Relaxed structures from a DFT study of these cases:
- the reaction Hf(NMe2)4 → Hf(NMe2)3* + NMe2* (Hf(NMe2)4 = tetrakis(dimethylamido)hafnium) at a full inhibitor layer of acetic acid (bound by AcOH → C2H3O2* + ½ H2; 6.7 per nm²), less one molecule per cell, on bare Cu(111)
- the reaction [C2H3O2]* + Hf(NMe2)4 → NMe2* + [C2H3O2]Hf(NMe2)3* (Hf(NMe2)4 = tetrakis(dimethylamido)hafnium) at a full inhibitor layer of acetic acid (bound by AcOH → C2H3O2* + ½ H2; 6.7 per nm²), less one molecule per cell, on bare Cu(111)
- the reaction Hf(NMe2)4 → C8H23HfN4* + H* (by C-H scission; Hf(NMe2)4 = tetrakis(dimethylamido)hafnium) at a full inhibitor layer of acetic acid (bound by AcOH → C2H3O2* + ½ H2; 6.7 per nm²), less one molecule per cell, on bare Cu(111)
- the reaction Hf(NMe2)4 → C8H23HfN4* + H* (by C-H scission; Hf(NMe2)4 = tetrakis(dimethylamido)hafnium) at a full inhibitor layer of acetic acid (bound by AcOH → C2H3O2* + ½ H2; 6.7 per nm²) on bare Cu(111)
- tetrakis(dimethylamido)hafnium adsorbed on a full inhibitor layer of acetic acid (bound by AcOH → C2H3O2* + ½ H2; 6.7 per nm²) on bare Cu(111)
- tetrakis(dimethylamido)hafnium adsorbed on a full inhibitor layer of acetic acid (bound by AcOH → C2H3O2* + ½ H2; 6.7 per nm²), less one molecule per cell, on bare Cu(111)
- the reaction [C2H3O2]* + Hf(NMe2)4 → NMe2* + [C2H3O2]Hf(NMe2)3* (Hf(NMe2)4 = tetrakis(dimethylamido)hafnium) at a full inhibitor layer of acetic acid (bound by AcOH → C2H3O2* + ½ H2; 6.7 per nm²) on bare Cu(111)

They can include metastable forms and reference structures, such as a clean host or a free molecule. Learned potentials proposed many of the starting structures, and made any amorphous part.

A slab (C28Cu108H54HfN4O20), relaxed in r2SCAN+rVV10 with the first 54 atoms held:
215
Lattice="13.0813 0 0 -6.5407 11.3288 0 0 0 30" pbc="T T F"
Cu 2.907 0 6
Cu 7.267 0 6
Cu 11.628 0 6
Cu 0.727 1.259 6
Cu 5.087 1.259 6
Cu 9.448 1.259 6
Cu -1.454 2.518 6
Cu 2.907 2.518 6
Cu 7.267 2.518 6
Cu 0.727 3.776 6
Cu 5.087 3.776 6
Cu 9.448 3.776 6
Cu -1.454 5.035 6
Cu 2.907 5.035 6
Cu 7.267 5.035 6
Cu -3.634 6.294 6
Cu 0.727 6.294 6
Cu 5.087 6.294 6
Cu -1.454 7.553 6
Cu 2.907 7.553 6
Cu 7.267 7.553 6
Cu -3.634 8.811 6
Cu 0.727 8.811 6
Cu 5.087 8.811 6
Cu -5.814 10.07 6
Cu -1.453 10.07 6
Cu 2.907 10.07 6
Cu 1.454 0 8.056
Cu 5.814 0 8.056
Cu 10.174 0 8.056
Cu -0.727 1.259 8.056
Cu 3.634 1.259 8.056
Cu 7.994 1.259 8.056
Cu 1.454 2.518 8.056
Cu 5.814 2.518 8.056
Cu 10.174 2.518 8.056
Cu -0.727 3.776 8.056
Cu 3.634 3.776 8.056
Cu 7.994 3.776 8.056
Cu -2.907 5.035 8.056
Cu 1.454 5.035 8.056
Cu 5.814 5.035 8.056
Cu -0.727 6.294 8.056
Cu 3.634 6.294 8.056
Cu 7.994 6.294 8.056
Cu -2.907 7.553 8.056
Cu 1.454 7.553 8.056
Cu 5.814 7.553 8.056
Cu -5.087 8.811 8.056
Cu -0.727 8.811 8.056
Cu 3.634 8.811 8.056
Cu -2.907 10.07 8.056
Cu 1.454 10.07 8.056
Cu 5.814 10.07 8.056
Cu 6.511 1.241 10.069
Cu 10.906 1.242 10.128
Cu 4.342 2.49 10.148
Cu 8.736 2.505 10.079
Cu 2.159 3.734 10.088
Cu 6.541 3.746 10.079
Cu -0.021 5 10.122
Cu 4.362 5.014 10.078
Cu 8.693 5.005 10.091
Cu -2.183 6.271 10.071
Cu 2.16 6.287 10.09
Cu 6.518 6.284 10.123
Cu -0.005 7.537 10.052
Cu 4.349 7.539 10.139
Cu 8.694 7.561 10.081
Cu -2.21 8.807 10.123
Cu 2.194 8.798 10.081
Cu -0.025 10.047 10.056
Cu 4.362 10.061 10.148
Cu -2.205 11.315 10.131
Cu 2.194 11.313 10.086
Cu 2.17 1.247 10.158
Cu -0.002 2.49 10.163
Cu 10.894 3.76 10.152
Cu 6.533 8.797 10.15
Cu -4.383 10.054 10.17
Cu 6.54 11.31 10.183
Cu 7.278 2.442 12.049
Cu 2.9 5.029 12.018
Cu 9.436 6.265 12.005
Cu 0.722 8.812 12.028
Cu 0.707 11.281 12.018
Cu 9.435 1.253 12.111
Cu 5.121 3.746 12.098
Cu 7.245 4.984 12.128
Cu 0.71 6.29 12.098
Cu -1.449 7.537 12.054
Cu -1.431 10.039 12.138
Cu 2.857 10.055 12.147
Cu 11.586 -0.001 12.204
Cu 0.753 1.247 12.229
Cu 5.113 1.239 12.191
Cu 11.617 2.525 12.172
Cu 2.939 2.555 12.206
Cu 0.723 3.792 12.165
Cu 9.409 3.801 12.169
Cu -1.516 5.029 12.194
Cu 5.017 6.27 12.167
Cu 2.846 7.521 12.156
Cu 7.266 7.477 12.157
Cu -3.622 8.753 12.197
Cu 5.061 8.782 12.156
Cu 7.252 10.018 12.238
Cu -3.62 11.297 12.166
O -0.307 7.166 13.724
O 8.377 1.681 13.802
O 6.156 4.154 13.845
O 1.112 4.305 14.043
O 7.723 6.922 14.037
O 2.348 9.883 14.044
O -0.931 10.157 14.032
O 2.917 0.028 14.106
O 11.383 0.225 14.149
O 5.507 1.074 14.134
O 11.57 2.459 14.113
O 3.095 3.253 14.118
O 4.876 5.962 14.144
O 2.521 7.642 14.097
O -3.434 8.082 14.08
O 5.138 8.749 14.09
O 1.045 1.256 14.186
O 9.029 3.791 14.162
O -1.602 5.407 14.188
O 7.136 9.755 14.201
C -0.892 6.364 14.548
C 8.589 2.696 14.562
C 2.155 3.919 14.64
C 5.557 5.016 14.585
C 8.781 7.332 14.607
C 2.446 8.773 14.644
C 2.024 0.668 14.72
C 11.539 1.348 14.703
C 6.132 9.197 14.716
C -0.926 11.26 14.653
H 9.354 5.786 15.9
H 7.135 2.41 16.034
C 8.222 2.491 15.999
C -0.65 6.662 15.993
C 9.026 6.826 15.999
C 2.292 4.343 16.078
C 5.713 4.848 16.066
H 2.644 5.379 16.069
C 2.426 8.821 16.148
C -0.726 11.164 16.142
C 2.165 0.735 16.216
C 11.683 1.35 16.202
H 0.424 6.581 16.17
H -0.937 7.698 16.186
C 6.1 9.025 16.212
H 8.627 1.542 16.35
H 5.39 3.845 16.348
H 6.773 4.937 16.31
H 0.329 10.946 16.326
H 5.805 8 16.441
H 12.465 0.644 16.477
H 3.201 0.961 16.467
H -3.286 7.401 16.503
H 1.386 8.769 16.477
H 2.852 9.761 16.496
H -1.317 10.336 16.534
H 5.552 0.764 16.644
H 1.5 1.48 16.648
H -1.151 2.346 16.559
H 8.56 3.312 16.626
H 3.011 3.725 16.609
H 1.319 4.316 16.569
H 5.139 5.597 16.606
H -1.192 5.983 16.645
H 8.098 6.842 16.57
H 2.968 7.973 16.563
H 5.338 9.689 16.625
H -4.612 11.081 16.629
H 10.754 1.01 16.664
H 7.065 9.254 16.662
H 10.531 4.171 17.249
H -3.178 9.598 17.875
C -2.216 4.13 18.297
H -1.123 4.156 18.293
H 8.373 5.224 18.292
H 1.655 6.552 18.282
H 0.587 7.941 18.511
H -4.148 8.294 18.572
H 10.55 3.154 18.697
C -3.45 9.098 18.817
C 1.132 7.154 19.04
N -2.738 5.222 19.086
H -0.976 10.192 19.109
C 8.906 5.147 19.25
H -3.988 9.836 19.432
N -2.297 8.574 19.51
H 8.6 4.201 19.723
H 1.904 7.638 19.659
H 1.425 4.605 19.822
N 0.228 6.348 19.827
H 8.546 5.961 19.891
C -1.397 9.622 19.951
Hf -1.762 6.697 20.082
C 0.923 5.288 20.525
H -0.55 9.202 20.509
H -1.901 10.34 20.616
H 0.227 4.692 21.124
H 1.693 5.679 21.207
H -2.292 4.347 21.893
N -2.271 6.442 22.044
H -2.399 8.479 22.539
C -2.416 5.133 22.644
C -2.505 7.497 23.006
H 9.67 5.003 23.097
H -1.674 4.959 23.439
H -3.519 7.441 23.433
H -1.798 7.446 23.849

A slab (C28Cu108H54HfN4O20), relaxed in r2SCAN+rVV10 with the first 54 atoms held:
215
Lattice="13.0813 0 0 -6.5407 11.3288 0 0 0 30" pbc="T T F"
Cu 2.907 0 6
Cu 7.267 0 6
Cu 11.628 0 6
Cu 0.727 1.259 6
Cu 5.087 1.259 6
Cu 9.448 1.259 6
Cu -1.454 2.518 6
Cu 2.907 2.518 6
Cu 7.267 2.518 6
Cu 0.727 3.776 6
Cu 5.087 3.776 6
Cu 9.448 3.776 6
Cu -1.454 5.035 6
Cu 2.907 5.035 6
Cu 7.267 5.035 6
Cu -3.634 6.294 6
Cu 0.727 6.294 6
Cu 5.087 6.294 6
Cu -1.454 7.553 6
Cu 2.907 7.553 6
Cu 7.267 7.553 6
Cu -3.634 8.811 6
Cu 0.727 8.811 6
Cu 5.087 8.811 6
Cu -5.814 10.07 6
Cu -1.453 10.07 6
Cu 2.907 10.07 6
Cu 1.454 0 8.056
Cu 5.814 0 8.056
Cu 10.174 0 8.056
Cu -0.727 1.259 8.056
Cu 3.634 1.259 8.056
Cu 7.994 1.259 8.056
Cu 1.454 2.518 8.056
Cu 5.814 2.518 8.056
Cu 10.174 2.518 8.056
Cu -0.727 3.776 8.056
Cu 3.634 3.776 8.056
Cu 7.994 3.776 8.056
Cu -2.907 5.035 8.056
Cu 1.454 5.035 8.056
Cu 5.814 5.035 8.056
Cu -0.727 6.294 8.056
Cu 3.634 6.294 8.056
Cu 7.994 6.294 8.056
Cu -2.907 7.553 8.056
Cu 1.454 7.553 8.056
Cu 5.814 7.553 8.056
Cu -5.087 8.811 8.056
Cu -0.727 8.811 8.056
Cu 3.634 8.811 8.056
Cu -2.907 10.07 8.056
Cu 1.454 10.07 8.056
Cu 5.814 10.07 8.056
Cu 6.51 1.236 10.068
Cu 10.905 1.238 10.13
Cu 4.34 2.487 10.142
Cu 8.734 2.501 10.078
Cu 2.156 3.732 10.087
Cu 6.539 3.741 10.078
Cu 10.893 3.754 10.15
Cu -0.024 4.996 10.122
Cu 4.361 5.011 10.077
Cu 8.691 5.002 10.089
Cu -2.187 6.266 10.073
Cu 2.157 6.284 10.089
Cu 6.516 6.28 10.119
Cu -0.007 7.532 10.051
Cu 4.348 7.535 10.14
Cu 8.696 7.559 10.08
Cu -2.211 8.804 10.124
Cu 2.194 8.794 10.084
Cu 6.53 8.795 10.146
Cu -0.026 10.043 10.055
Cu -2.207 11.311 10.131
Cu 2.193 11.307 10.088
Cu 2.167 1.241 10.157
Cu -0.004 2.486 10.164
Cu -4.383 10.05 10.171
Cu 4.359 10.057 10.152
Cu 6.537 11.307 10.181
Cu 2.9 5.029 12.014
Cu 9.431 6.263 12.008
Cu 0.721 8.807 12.026
Cu 0.707 11.276 12.019
Cu 9.43 1.248 12.112
Cu 7.276 2.436 12.052
Cu 5.115 3.744 12.095
Cu 7.241 4.98 12.122
Cu 0.707 6.286 12.097
Cu -1.451 7.534 12.054
Cu 7.266 7.483 12.144
Cu -1.43 10.038 12.14
Cu 0.75 1.244 12.232
Cu 5.111 1.238 12.182
Cu 11.617 2.52 12.175
Cu 2.933 2.55 12.196
Cu 0.721 3.79 12.168
Cu 9.405 3.797 12.162
Cu -1.519 5.025 12.19
Cu 5.02 6.268 12.169
Cu 2.846 7.515 12.157
Cu -3.615 8.752 12.206
Cu 5.061 8.779 12.159
Cu 2.855 10.048 12.162
Cu 7.253 10.016 12.232
Cu -3.621 11.295 12.17
Cu 5.045 11.326 12.209
O -0.309 7.153 13.727
O 8.39 1.684 13.814
O 6.164 4.143 13.834
O 1.113 4.304 14.047
O 7.757 6.908 14.003
O -0.913 10.175 14.029
O 2.92 0.041 14.111
O 5.51 1.091 14.123
O 11.55 2.453 14.116
O 3.103 3.264 14.094
O 9.028 3.803 14.149
O 4.899 5.959 14.149
O 2.528 7.615 14.101
O -3.429 8.11 14.11
O 5.144 8.745 14.095
O 2.351 9.857 14.064
O 11.376 0.218 14.155
O 1.039 1.257 14.188
O -1.609 5.395 14.184
O 7.143 9.751 14.188
C -0.904 6.354 14.545
C 8.603 2.706 14.563
C 2.177 3.944 14.624
C 5.579 5.008 14.581
C 8.79 7.338 14.607
C -0.911 11.281 14.646
C 2.023 0.678 14.722
C 11.483 1.345 14.709
C 2.441 8.742 14.656
C 6.138 9.202 14.713
H 9.375 5.791 15.883
C 8.268 2.511 16.009
C 2.368 4.422 16.036
H 2.757 5.443 15.97
C -0.688 6.667 15.991
C 8.999 6.813 15.997
H 7.185 2.397 16.07
C 5.753 4.835 16.06
C -0.7 11.194 16.133
C 2.155 0.751 16.22
C 11.54 1.361 16.214
H 0.383 6.593 16.19
H -0.985 7.705 16.159
C 2.394 8.776 16.16
C 6.112 9.069 16.213
H 5.411 3.839 16.344
H 6.816 4.898 16.29
H 0.356 10.978 16.311
H 8.713 1.583 16.366
H 3.205 0.844 16.493
H -0.543 1.036 16.509
H 8.048 6.768 16.525
H 5.694 8.099 16.485
H 1.347 8.795 16.471
H 2.875 9.683 16.526
H -1.29 10.37 16.531
H 10.822 0.654 16.629
H 5.58 0.797 16.63
H 1.582 1.583 16.626
H 11.363 2.363 16.599
H 8.593 3.353 16.614
H 3.079 3.801 16.573
H 1.411 4.451 16.553
H 5.203 5.595 16.61
H -1.24 5.999 16.647
H -3.363 7.402 16.558
H 2.872 7.892 16.581
H 7.107 9.191 16.636
H 5.457 9.844 16.614
H -4.762 11.146 16.644
H 10.443 4.387 17.372
H -3.276 9.361 17.679
H -0.277 4.153 17.886
H -0.003 7.694 18.367
C 10.251 4.468 18.454
H 9.346 5.072 18.58
H 7.951 7.856 18.571
C -2.886 9.346 18.709
H -1.805 9.505 18.657
H 10.032 3.452 18.819
C -0.506 4.277 18.956
H 1.581 7.436 19.1
H 0.83 9.045 19.147
N -1.709 5.058 19.151
C 0.624 7.966 19.227
H -3.322 10.216 19.227
H -0.606 3.265 19.377
H 0.352 4.758 19.433
N -3.189 8.108 19.391
C 8.464 7.919 19.542
H 8.249 6.997 20.092
H 8.002 8.749 20.098
Hf -1.864 6.785 20.224
N -0.033 7.621 20.47
H 1.727 7.409 21.62
C 0.765 7.943 21.629
H 0.993 9.018 21.681
H 10.533 4.166 21.918
N -2.613 6.252 22.03
H -2.865 8.304 22.432
H 0.236 7.664 22.542
C 10.207 4.951 22.601
H 9.135 4.804 22.804
C -3.05 7.329 22.898
H -4.127 7.269 23.115
H -2.345 4.814 23.556
H -2.519 7.319 23.862

A slab (C28Cu108H54HfN4O20), relaxed in r2SCAN+rVV10 with the first 54 atoms held:
215
Lattice="13.0813 0 0 -6.5407 11.3288 0 0 0 30" pbc="T T F"
Cu 2.907 0 6
Cu 7.267 0 6
Cu 11.628 0 6
Cu 0.727 1.259 6
Cu 5.087 1.259 6
Cu 9.448 1.259 6
Cu -1.454 2.518 6
Cu 2.907 2.518 6
Cu 7.267 2.518 6
Cu 0.727 3.776 6
Cu 5.087 3.776 6
Cu 9.448 3.776 6
Cu -1.454 5.035 6
Cu 2.907 5.035 6
Cu 7.267 5.035 6
Cu -3.634 6.294 6
Cu 0.727 6.294 6
Cu 5.087 6.294 6
Cu -1.454 7.553 6
Cu 2.907 7.553 6
Cu 7.267 7.553 6
Cu -3.634 8.811 6
Cu 0.727 8.811 6
Cu 5.087 8.811 6
Cu -5.814 10.07 6
Cu -1.453 10.07 6
Cu 2.907 10.07 6
Cu 1.454 0 8.056
Cu 5.814 0 8.056
Cu 10.174 0 8.056
Cu -0.727 1.259 8.056
Cu 3.634 1.259 8.056
Cu 7.994 1.259 8.056
Cu 1.454 2.518 8.056
Cu 5.814 2.518 8.056
Cu 10.174 2.518 8.056
Cu -0.727 3.776 8.056
Cu 3.634 3.776 8.056
Cu 7.994 3.776 8.056
Cu -2.907 5.035 8.056
Cu 1.454 5.035 8.056
Cu 5.814 5.035 8.056
Cu -0.727 6.294 8.056
Cu 3.634 6.294 8.056
Cu 7.994 6.294 8.056
Cu -2.907 7.553 8.056
Cu 1.454 7.553 8.056
Cu 5.814 7.553 8.056
Cu -5.087 8.811 8.056
Cu -0.727 8.811 8.056
Cu 3.634 8.811 8.056
Cu -2.907 10.07 8.056
Cu 1.454 10.07 8.056
Cu 5.814 10.07 8.056
Cu 6.5 3.759 10.046
Cu 8.718 5.023 10.048
Cu 2.181 8.777 10.045
Cu 8.714 0.013 10.09
Cu 6.534 1.23 10.056
Cu 2.17 1.25 10.144
Cu 4.331 2.519 10.115
Cu 8.731 2.48 10.072
Cu -2.145 3.744 10.104
Cu -2.192 6.265 10.107
Cu 2.141 6.259 10.142
Cu 6.506 6.294 10.072
Cu -0.013 7.522 10.138
Cu 4.349 7.525 10.125
Cu 8.72 7.544 10.073
Cu -2.171 8.806 10.103
Cu 6.525 8.81 10.091
Cu -4.383 10.049 10.123
Cu -0.018 10.059 10.074
Cu 4.361 10.064 10.117
Cu -2.199 11.299 10.103
Cu 10.894 1.235 10.157
Cu 0.016 2.484 10.186
Cu 2.172 3.776 10.165
Cu 0.004 4.999 10.166
Cu 4.332 5.029 10.16
Cu 6.535 11.314 10.185
Cu 5.083 1.256 12.034
Cu 7.27 2.537 12.007
Cu 9.415 3.758 12.025
Cu 7.259 4.999 11.998
Cu 7.271 0.008 12.14
Cu -1.511 5.012 12.139
Cu 9.356 6.226 12.097
Cu -1.488 7.536 12.141
Cu 7.267 7.528 12.055
Cu 2.87 7.56 12.072
Cu -3.61 8.773 12.101
Cu 0.723 8.816 12.088
Cu 5.042 8.792 12.113
Cu 2.869 10.088 12.061
Cu -3.601 11.274 12.119
Cu 9.392 1.301 12.24
Cu 2.938 2.507 12.173
Cu 11.609 2.496 12.176
Cu 0.748 3.749 12.233
Cu 5.116 3.763 12.161
Cu 2.918 5.081 12.242
Cu 0.649 6.312 12.246
Cu 5.153 6.277 12.213
Cu -1.41 10.019 12.18
Cu 7.259 9.968 12.202
Cu 5.027 11.298 12.22
Cu 0.749 1.173 12.255
H 1.487 10.055 12.995
O 6.165 0.947 13.694
O -2.724 8.11 13.868
O 2.645 7.657 13.984
O -3.603 11.07 14.047
O 11.614 2.348 14.11
O 3.005 2.674 14.123
O 5.633 3.787 14.073
H 8.37 3.927 14.085
O -1.583 5.159 14.076
O 5.859 6.018 14.123
O 8.891 6.438 14.059
O 5.077 8.722 14.051
O 7.266 9.177 14.119
O 11.424 0.116 14.201
O 0.965 0.777 14.214
O 1.004 3.685 14.189
O 3.119 5.492 14.219
O 0.223 6.468 14.234
O -1.013 10.213 14.239
O 8.846 1.345 14.278
C 5.677 0.084 14.526
C -3.461 7.328 14.555
C 1.95 0.166 14.702
C 11.565 1.252 14.728
C 2.048 3.234 14.726
C 5.827 4.88 14.67
C -0.691 5.759 14.734
C 2.896 6.639 14.682
C 6.153 8.91 14.664
H 9.967 3.829 14.816
C 8.906 3.62 14.993
H 2.019 9.314 15.017
C 8.726 2.161 15.204
H 3.05 10.764 15.547
H 4.644 1.522 15.63
C 2.214 10.1 15.746
C 5.282 0.662 15.845
H 8.554 4.217 15.827
C -3.471 7.531 16.04
H 0.224 8.712 16.096
C 11.693 1.345 16.225
C 2.16 3.363 16.225
C 6.018 4.799 16.164
C -0.739 5.576 16.227
C 2.899 6.847 16.172
H -4.268 8.245 16.25
C 6.065 8.791 16.161
C -4.554 11.268 16.191
H 6.172 1.032 16.353
H -0.337 1.534 16.441
O 8.479 1.769 16.416
H 6.433 3.832 16.443
H 3.336 7.815 16.409
H 5.761 7.771 16.402
H -2.528 7.959 16.375
H -3.997 10.359 16.407
H 2.018 4.405 16.499
H -0.133 4.698 16.455
H 6.65 5.61 16.524
H 1.86 6.851 16.506
H 5.279 9.464 16.51
H -1.778 11.264 16.461
H 11.129 2.196 16.607
H 3.133 3.024 16.576
H 5.036 4.886 16.633
H -1.755 5.372 16.558
H -3.699 6.603 16.563
H -5.559 11.21 16.601
H 11.386 0.428 16.727
H 2.508 0.771 16.666
H 1.371 2.785 16.708
H 3.432 6.059 16.695
H 6.996 9.028 16.665
H -0.332 6.436 16.756
N 1.514 10.241 16.8
C 0.425 9.29 17.002
H -0.471 9.828 17.304
H 9.757 3.705 17.532
H 0.687 8.617 17.825
Hf 8.518 0.787 18.225
H 6.052 2.311 18.639
C 9.662 3.758 18.615
H 4.366 9.093 18.634
H 2.604 9.112 18.755
H 4.8 1.078 18.862
H 9.08 4.664 18.859
H 10.672 3.915 19.034
N 3.514 11.002 19.005
H 5.626 11.145 19.023
N 9.042 2.565 19.135
N 6.787 0.431 19.228
C 3.515 9.56 19.154
C 5.76 1.452 19.251
H 11.3 1.306 19.446
C 11.284 0.22 19.546
H -1.008 10.135 19.755
H 0.718 9.9 20.078
C -0.085 10.641 20.078
H 3.592 9.27 20.213
H 5.581 1.822 20.272
C 8.916 2.657 20.578
H 4.863 11.299 20.611
H 8.313 3.53 20.875
H 8.436 1.764 20.986
H 9.897 2.762 21.068
H -0.241 10.96 21.12

A slab (C28Cu108H54HfN4O20), relaxed in r2SCAN+rVV10 with the first 54 atoms held:
215
Lattice="13.0813 0 0 -6.5407 11.3288 0 0 0 30" pbc="T T F"
Cu 2.907 0 6
Cu 7.267 0 6
Cu 11.628 0 6
Cu 0.727 1.259 6
Cu 5.087 1.259 6
Cu 9.448 1.259 6
Cu -1.454 2.518 6
Cu 2.907 2.518 6
Cu 7.267 2.518 6
Cu 0.727 3.776 6
Cu 5.087 3.776 6
Cu 9.448 3.776 6
Cu -1.454 5.035 6
Cu 2.907 5.035 6
Cu 7.267 5.035 6
Cu -3.634 6.294 6
Cu 0.727 6.294 6
Cu 5.087 6.294 6
Cu -1.454 7.553 6
Cu 2.907 7.553 6
Cu 7.267 7.553 6
Cu -3.634 8.811 6
Cu 0.727 8.811 6
Cu 5.087 8.811 6
Cu -5.814 10.07 6
Cu -1.453 10.07 6
Cu 2.907 10.07 6
Cu 1.454 0 8.056
Cu 5.814 0 8.056
Cu 10.174 0 8.056
Cu -0.727 1.259 8.056
Cu 3.634 1.259 8.056
Cu 7.994 1.259 8.056
Cu 1.454 2.518 8.056
Cu 5.814 2.518 8.056
Cu 10.174 2.518 8.056
Cu -0.727 3.776 8.056
Cu 3.634 3.776 8.056
Cu 7.994 3.776 8.056
Cu -2.907 5.035 8.056
Cu 1.454 5.035 8.056
Cu 5.814 5.035 8.056
Cu -0.727 6.294 8.056
Cu 3.634 6.294 8.056
Cu 7.994 6.294 8.056
Cu -2.907 7.553 8.056
Cu 1.454 7.553 8.056
Cu 5.814 7.553 8.056
Cu -5.087 8.811 8.056
Cu -0.727 8.811 8.056
Cu 3.634 8.811 8.056
Cu -2.907 10.07 8.056
Cu 1.454 10.07 8.056
Cu 5.814 10.07 8.056
Cu 2.166 11.303 10.033
Cu 2.165 1.238 10.143
Cu 10.908 1.24 10.101
Cu 6.524 1.252 10.114
Cu -0.01 2.49 10.145
Cu 4.336 2.502 10.103
Cu 8.705 2.483 10.088
Cu 2.144 3.741 10.092
Cu 6.555 3.733 10.094
Cu -2.167 3.769 10.089
Cu -0.022 5.034 10.135
Cu 4.355 5.014 10.087
Cu 8.697 5.033 10.074
Cu 2.165 6.239 10.064
Cu -2.177 6.312 10.091
Cu 6.526 6.28 10.119
Cu -0.003 7.548 10.126
Cu 4.366 7.534 10.074
Cu 8.71 7.563 10.098
Cu 2.17 8.8 10.069
Cu 6.545 8.787 10.142
Cu -0.029 10.045 10.125
Cu 4.368 10.072 10.108
Cu -2.208 11.305 10.145
Cu -2.194 8.814 10.186
Cu -4.385 10.05 10.179
Cu 6.53 11.304 10.186
Cu 9.413 3.758 12.03
Cu 9.429 6.249 12.047
Cu 2.894 7.495 11.992
Cu 9.419 1.206 12.074
Cu 5.103 1.281 12.109
Cu 2.894 2.515 12.144
Cu 11.545 2.516 12.137
Cu 5.139 3.745 12.062
Cu 0.642 3.788 12.142
Cu 2.919 4.964 12.087
Cu 7.28 4.983 12.127
Cu -1.526 5.056 12.14
Cu 0.755 6.282 12.14
Cu 5.036 6.284 12.138
Cu 5.007 8.781 12.089
Cu 2.877 10.064 12.093
Cu 0.742 11.317 12.091
Cu 11.585 0.002 12.237
Cu 0.705 1.26 12.208
Cu 7.263 7.468 12.172
Cu -1.411 7.564 12.183
Cu -3.634 8.759 12.208
Cu 0.758 8.812 12.158
Cu 7.19 9.993 12.245
Cu -1.415 10.097 12.24
Cu -3.672 11.304 12.187
Cu 7.339 2.471 12.269
H 2.152 11.299 13.023
O 6.115 4.281 13.799
O 2.955 3.641 13.899
O 1.853 6.611 13.88
O 5.051 1.389 14.043
O 1.529 8.816 14.044
O 4.806 8.78 14.02
O 11.262 2.487 14.071
O 0.757 4.019 14.11
O -1.869 5.344 14.068
O 4.803 6.05 14.145
O 7.645 6.993 14.109
O -0.974 7.393 14.127
O -3.656 8.362 14.138
O -3.875 11.262 14.137
O 11.215 0.251 14.218
O 0.842 1.225 14.184
O 6.837 9.706 14.202
O -1.11 10.507 14.174
O 7.833 2.085 14.353
C 1.912 7.715 14.513
C 1.893 3.834 14.589
C 5.441 5.066 14.559
C 5.154 0.304 14.677
C 1.704 0.484 14.73
C 11.233 1.405 14.717
C -1.322 6.314 14.667
C 8.584 7.617 14.693
C 5.798 9.183 14.684
H 8.258 4.703 14.778
H 9.809 3.91 14.957
C 8.156 2.668 15.393
C 8.814 4.004 15.403
H 1.484 11.24 15.549
H 3.328 6.968 15.884
C 2.488 7.66 15.898
H 0.586 9.667 15.944
C 5.468 4.721 16.017
H 5.273 3.652 16.112
C 2.053 3.869 16.083
C -1.023 6.125 16.131
C 1.567 0.255 16.215
C 4.941 0.411 16.164
C 11.238 1.54 16.219
H 0.001 5.749 16.193
C 8.735 7.412 16.179
H 2.822 8.643 16.216
C 5.708 9.004 16.174
H 4.053 1.014 16.338
H -3.566 6.666 16.338
C 1.118 10.546 16.301
H 0.529 0.015 16.432
H 2.874 3.227 16.398
H 8.911 4.383 16.418
H 2.302 4.894 16.37
H 6.472 4.913 16.404
H 5.389 7.983 16.39
H -0.814 1.735 16.525
H 10.648 2.4 16.534
H -4.326 10.773 16.537
H 5.787 0.939 16.603
O 7.956 2.103 16.554
H 1.121 3.585 16.571
H 4.743 5.299 16.586
H -1.676 5.369 16.564
H 7.814 7.046 16.627
H 1.726 7.292 16.591
H 4.941 9.681 16.551
H -1.716 10.759 16.622
H 10.897 0.624 16.705
H -1.092 7.066 16.676
H -4.02 8.337 16.653
H 6.651 9.216 16.668
H 1.819 1.164 16.764
N 1.279 10.8 17.537
H 0.33 8.958 17.991
H 5.848 2.967 18.123
H 3.611 10.139 18.166
Hf 8.469 1.581 18.476
H -1.713 4.193 18.474
H 9.216 5.366 18.457
C 0.721 9.849 18.491
N 9.495 3.316 18.934
H 7.74 4.481 18.866
H -0.083 10.34 19.044
H 5.048 10.72 19.022
H 4.725 1.974 19.058
H 11.43 2.522 19.057
C 5.656 2.559 19.118
C 8.804 4.575 19.106
C 3.968 10.521 19.123
C 10.91 3.475 19.172
H 1.487 9.563 19.213
N 9.774 0.37 19.512
N 6.768 1.745 19.564
H 5.47 3.404 19.799
H 3.867 9.712 19.864
H 8.876 4.946 20.141
H -1.968 3.851 20.189
C 10.166 0.791 20.846
H 5.629 0.607 20.932
H 11.25 0.972 20.919
C 6.543 1.219 20.893
H 9.66 1.718 21.129
H 7.378 0.591 21.207
H 9.915 0.024 21.595
H 6.422 2.024 21.633
